Relaxed surfaces of TaZr5C6 (C2/c)

Miller indices refer to the conventional cell with roughly a = 5.7 Å, b = 9.9 Å, c = 10.9 Å, beta = 100.0°. A slab's termination, or an adsorbate's site, needn't be the most stable one. Unless it was free, the lattice is the bulk crystal's, which may come from another functional.

A (101) slab (48 C, 8 Ta and 40 Zr atoms), relaxed in RPBE:
96
Lattice="9.9445 0 0 0 13.2556 0 0 0 22.138" pbc="T T F"
C 0.828 0.832 7.516
C 4.197 0.786 7.541
C 0.774 4.191 7.54
C 7.514 4.195 7.538
C 0.775 7.414 7.541
C 4.144 7.459 7.516
C 4.198 10.818 7.54
C 7.403 10.822 7.538
C 7.401 0.777 7.552
Zr 2.49 2.486 7.624
Zr 5.802 2.465 7.63
Zr 9.113 2.507 7.643
C 4.146 4.138 7.612
Zr 2.463 5.799 7.624
Zr 5.822 5.8 7.624
C 7.516 7.404 7.552
Zr 2.483 9.114 7.624
Zr 5.804 9.135 7.643
Zr 9.115 9.093 7.63
C 0.826 10.766 7.612
Zr 2.509 12.426 7.624
Zr 9.095 12.427 7.624
Ta 9.116 5.799 7.762
Ta 5.801 12.426 7.762
Zr 0.828 0.83 9.908
Zr 4.13 0.836 9.923
Zr 7.474 0.839 9.929
C 2.522 2.52 9.869
C 5.766 2.52 9.877
C 9.115 2.483 9.933
Zr 0.838 4.131 9.925
Ta 4.149 4.147 9.891
Zr 7.446 4.132 9.926
C 2.525 5.764 9.875
C 5.762 5.766 9.879
C 9.115 5.799 9.851
Zr 0.842 7.464 9.923
Zr 4.144 7.457 9.908
Zr 7.443 7.467 9.929
C 2.45 9.148 9.869
C 5.802 9.111 9.933
C 9.151 9.148 9.877
Ta 0.823 10.775 9.891
Zr 4.135 10.759 9.925
Zr 7.471 10.76 9.926
C 2.448 12.392 9.875
C 5.802 12.427 9.851
C 9.154 12.393 9.879
Zr 2.474 2.496 12.212
Zr 5.81 2.497 12.213
Ta 9.121 2.48 12.247
C 4.143 4.144 12.205
Zr 2.501 5.789 12.209
Zr 5.801 5.798 12.23
Zr 9.102 5.792 12.215
Zr 2.498 9.124 12.212
Ta 5.795 9.108 12.247
Zr 9.107 9.125 12.213
C 0.829 10.772 12.205
Zr 2.471 12.417 12.209
Zr 5.815 12.42 12.215
Zr 9.116 12.426 12.23
C 4.142 0.829 12.287
C 0.79 0.862 12.259
C 7.497 0.864 12.263
C 0.794 4.107 12.261
C 7.494 4.108 12.269
C 0.83 7.456 12.287
C 4.182 7.49 12.259
C 7.42 7.492 12.263
C 4.178 10.735 12.261
C 7.423 10.736 12.269
Ta 4.144 0.829 14.376
Ta 0.828 7.457 14.376
Zr 0.85 0.828 14.514
Zr 7.435 0.829 14.514
C 9.119 2.49 14.526
Zr 4.141 4.121 14.495
Zr 7.462 4.142 14.514
Zr 0.83 4.163 14.508
Zr 4.123 7.456 14.514
Zr 7.482 7.457 14.514
C 5.798 9.118 14.526
Zr 0.831 10.749 14.495
Zr 4.143 10.79 14.508
Zr 7.455 10.77 14.514
C 2.542 2.433 14.6
C 5.746 2.437 14.598
C 5.801 5.796 14.622
C 9.17 5.842 14.597
C 2.429 5.851 14.586
C 2.43 9.061 14.6
C 9.171 9.065 14.598
C 9.116 12.424 14.622
C 2.543 12.479 14.586
C 5.747 12.47 14.597

A (101) slab with H added as an adsorbate (48 C, 1 H, 8 Ta and 40 Zr atoms), relaxed in RPBE with the first 48 atoms held:
97
Lattice="9.9445 0 0 0 13.2556 0 0 0 22.138" pbc="T T F"
C 0.828 0.832 6.266
C 4.197 0.786 6.291
C 7.401 0.777 6.302
C 0.774 4.191 6.29
C 7.514 4.195 6.288
C 0.775 7.414 6.291
C 7.516 7.404 6.302
C 4.144 7.459 6.266
C 4.198 10.818 6.29
C 7.403 10.822 6.288
Zr 2.49 2.486 6.374
Zr 5.802 2.465 6.38
Zr 9.113 2.507 6.393
C 4.146 4.138 6.362
Zr 2.463 5.799 6.374
Zr 5.822 5.8 6.374
Zr 2.483 9.114 6.374
Zr 5.804 9.135 6.393
Zr 9.115 9.093 6.38
C 0.826 10.766 6.362
Zr 2.509 12.426 6.374
Zr 9.095 12.427 6.374
Ta 9.116 5.799 6.512
Ta 5.801 12.426 6.512
C 2.522 2.52 8.619
C 5.766 2.52 8.627
Ta 4.149 4.147 8.641
C 2.525 5.764 8.625
C 5.762 5.766 8.629
C 9.115 5.799 8.601
C 2.45 9.148 8.619
C 9.151 9.148 8.627
Ta 0.823 10.775 8.641
C 2.448 12.392 8.625
C 5.802 12.427 8.601
C 9.154 12.393 8.629
Zr 0.828 0.83 8.658
Zr 4.13 0.836 8.673
Zr 7.474 0.839 8.679
C 9.115 2.483 8.683
Zr 0.838 4.131 8.675
Zr 7.446 4.132 8.676
Zr 0.842 7.464 8.673
Zr 4.144 7.457 8.658
Zr 7.443 7.467 8.679
C 5.802 9.111 8.683
Zr 4.135 10.759 8.675
Zr 7.471 10.76 8.676
C 4.143 0.83 11.047
C 0.794 0.86 11.015
C 7.498 0.865 11.008
Zr 2.476 2.505 10.959
Zr 5.816 2.504 10.952
Ta 9.113 2.491 10.98
C 0.794 4.109 11.004
C 4.144 4.148 10.951
C 7.496 4.107 11.016
Zr 2.503 5.79 10.953
Zr 5.802 5.798 10.973
Zr 9.1 5.793 10.959
C 0.831 7.453 11.031
C 4.184 7.489 11.005
C 7.419 7.494 11.01
Zr 2.5 9.117 10.957
Ta 5.803 9.1 10.979
Zr 9.101 9.117 10.954
C 4.174 10.739 11.017
C 7.424 10.736 11.014
C 0.83 10.771 10.961
Zr 2.466 12.414 10.971
Zr 5.82 12.42 10.961
Zr 9.111 12.425 10.973
Ta 4.19 0.88 13.119
Ta 0.832 7.445 13.121
Zr 0.813 0.865 13.242
Zr 4.14 4.134 13.239
Zr 0.8 10.71 13.23
Zr 4.179 10.752 13.24
Zr 7.442 0.83 13.255
C 2.548 2.448 13.344
C 5.745 2.438 13.348
C 9.122 2.493 13.28
Zr 7.465 4.148 13.262
Zr 0.83 4.169 13.251
C 2.43 5.852 13.333
Zr 4.126 7.453 13.257
Zr 7.482 7.455 13.26
C 2.431 9.053 13.346
C 5.8 9.116 13.287
C 9.172 9.067 13.339
Zr 7.455 10.769 13.256
C 5.76 12.472 13.34
C 5.804 5.797 13.374
C 9.172 5.843 13.35
C 9.112 12.427 13.369
C 2.55 12.483 13.392
H 2.257 12.371 14.479

A (13-3) slab (48 C, 8 Ta and 40 Zr atoms), relaxed in RPBE:
96
Lattice="9.9454 0 0 3.3149 13.2542 0 0 0 22.1376" pbc="T T F"
C 0.772 0.777 7.537
C 7.515 0.776 7.537
C 4.143 4.13 7.504
C 7.517 4.191 7.549
C 10.715 4.191 7.549
C 7.512 7.406 7.54
C 10.719 7.403 7.538
C 4.088 10.812 7.539
C 7.459 10.764 7.516
C 4.144 0.834 7.61
Zr 2.482 2.482 7.624
Zr 5.806 2.481 7.625
Zr 9.116 2.487 7.649
Zr 2.466 5.799 7.622
Zr 5.822 5.799 7.622
C 4.141 7.46 7.607
Zr 2.486 9.133 7.629
Zr 5.798 9.11 7.623
Zr 9.119 9.088 7.642
C 10.83 10.82 7.551
Zr 5.779 12.426 7.623
Zr 9.136 12.424 7.624
Ta 9.115 5.795 7.765
Ta 12.431 12.426 7.761
Zr 0.835 0.839 9.927
Ta 4.147 0.822 9.89
Zr 7.449 0.838 9.927
C 5.768 2.449 9.871
C 2.519 2.45 9.87
C 9.116 2.487 9.942
Zr 4.144 4.142 9.901
Zr 7.445 4.129 9.93
Zr 10.787 4.13 9.928
C 2.524 5.834 9.873
C 5.762 5.834 9.874
C 9.116 5.794 9.856
Ta 4.142 7.45 9.894
Zr 7.453 7.464 9.923
Zr 10.78 7.465 9.924
C 2.52 9.078 9.876
C 5.767 9.077 9.868
C 9.116 9.112 9.934
Zr 4.157 10.761 9.921
Zr 7.459 10.767 9.908
Zr 10.758 10.757 9.928
C 12.431 12.425 9.851
C 5.839 12.46 9.875
C 9.077 12.458 9.879
C 4.143 0.826 12.204
Zr 2.48 2.473 12.213
Zr 5.807 2.474 12.215
Ta 9.118 2.488 12.244
Zr 2.473 5.809 12.209
Zr 5.815 5.809 12.208
Zr 9.116 5.796 12.236
C 4.144 7.451 12.195
Zr 2.479 9.099 12.21
Zr 5.811 9.1 12.211
Ta 9.113 9.116 12.247
Zr 5.817 12.435 12.209
Zr 9.116 12.425 12.229
Zr 12.417 12.431 12.217
C 0.795 0.861 12.262
C 7.493 0.861 12.269
C 4.143 4.144 12.281
C 7.498 4.105 12.264
C 10.736 4.104 12.264
C 7.492 7.489 12.267
C 10.74 7.488 12.268
C 7.497 10.734 12.258
C 10.736 10.732 12.263
C 4.144 10.767 12.287
Ta 4.145 4.143 14.373
Ta 4.144 10.766 14.376
Zr 0.829 0.805 14.509
Zr 7.462 0.828 14.515
Zr 4.141 0.85 14.496
C 9.118 2.479 14.531
Zr 7.438 4.139 14.515
Zr 10.794 4.139 14.516
Zr 4.144 7.451 14.488
Zr 7.453 7.457 14.512
Zr 10.778 7.456 14.513
C 9.116 9.104 14.527
Zr 7.438 10.768 14.513
Zr 10.795 10.766 14.514
C 2.541 2.536 14.6
C 5.747 2.532 14.598
C 2.545 5.747 14.588
C 5.743 5.747 14.588
C 9.116 5.808 14.633
C 2.542 9.161 14.601
C 5.745 9.162 14.6
C 5.745 12.372 14.587
C 9.115 12.428 14.622
C 12.486 12.381 14.599

A (13-3) slab with H added as an adsorbate (48 C, 1 H, 8 Ta and 40 Zr atoms), relaxed in RPBE with the first 48 atoms held:
97
Lattice="9.9454 0 0 3.3149 13.2542 0 0 0 22.1376" pbc="T T F"
C 0.772 0.777 6.287
C 7.515 0.776 6.287
C 4.143 4.13 6.254
C 7.517 4.191 6.299
C 10.715 4.191 6.299
C 7.512 7.406 6.29
C 10.719 7.403 6.288
C 4.088 10.812 6.289
C 7.459 10.764 6.266
C 10.83 10.82 6.301
C 4.144 0.834 6.36
Zr 2.482 2.482 6.374
Zr 5.806 2.481 6.375
Zr 9.116 2.487 6.399
Zr 2.466 5.799 6.372
Zr 5.822 5.799 6.372
C 4.141 7.46 6.357
Zr 2.486 9.133 6.379
Zr 5.798 9.11 6.373
Zr 9.119 9.088 6.392
Zr 5.779 12.426 6.373
Zr 9.136 12.424 6.374
Ta 9.115 5.795 6.515
Ta 12.431 12.426 6.511
Ta 4.147 0.822 8.64
C 5.768 2.449 8.621
C 2.519 2.45 8.62
C 2.524 5.834 8.623
C 5.762 5.834 8.624
C 9.116 5.794 8.606
Ta 4.142 7.45 8.644
C 2.52 9.078 8.626
C 5.767 9.077 8.618
C 12.431 12.425 8.601
C 5.839 12.46 8.625
C 9.077 12.458 8.629
Zr 0.835 0.839 8.677
Zr 7.449 0.838 8.677
C 9.116 2.487 8.692
Zr 4.144 4.142 8.651
Zr 7.445 4.129 8.68
Zr 10.787 4.13 8.678
Zr 7.453 7.464 8.673
Zr 10.78 7.465 8.674
C 9.116 9.112 8.684
Zr 4.157 10.761 8.671
Zr 7.459 10.767 8.658
Zr 10.758 10.757 8.678
C 4.144 0.823 10.948
C 0.795 0.857 11.006
C 7.495 0.864 11.018
Zr 2.481 2.465 10.96
Zr 5.812 2.466 10.955
Ta 9.11 2.478 10.978
C 4.145 4.142 11.043
C 7.498 4.105 11.008
C 10.739 4.105 11.02
Zr 2.468 5.81 10.972
Zr 5.818 5.81 10.957
Zr 9.111 5.796 10.976
C 4.14 7.449 10.957
C 7.491 7.489 11.013
C 10.741 7.487 11.02
Zr 2.479 9.106 10.956
Zr 5.816 9.107 10.951
Ta 9.106 9.125 10.981
C 7.5 10.733 11.005
C 10.736 10.733 11.008
C 4.145 10.769 11.033
Zr 5.818 12.433 10.953
Zr 9.116 12.426 10.973
Zr 12.417 12.431 10.961
Ta 4.19 4.094 13.116
Ta 4.145 10.773 13.122
Zr 4.139 0.838 13.24
Zr 10.756 4.1 13.243
Zr 4.173 7.493 13.226
Zr 10.741 7.49 13.244
Zr 0.83 0.796 13.253
Zr 7.464 0.823 13.262
C 2.546 2.52 13.342
C 5.746 2.531 13.348
C 9.122 2.477 13.281
Zr 7.443 4.14 13.257
C 5.756 5.743 13.329
Zr 7.452 7.459 13.254
C 9.12 9.104 13.276
C 2.545 9.17 13.342
Zr 7.442 10.77 13.259
Zr 10.796 10.773 13.258
C 5.748 12.37 13.335
C 12.488 12.382 13.348
C 2.551 5.745 13.395
C 9.109 5.807 13.376
C 5.748 9.162 13.352
C 9.119 12.426 13.372
H 2.234 5.827 14.478
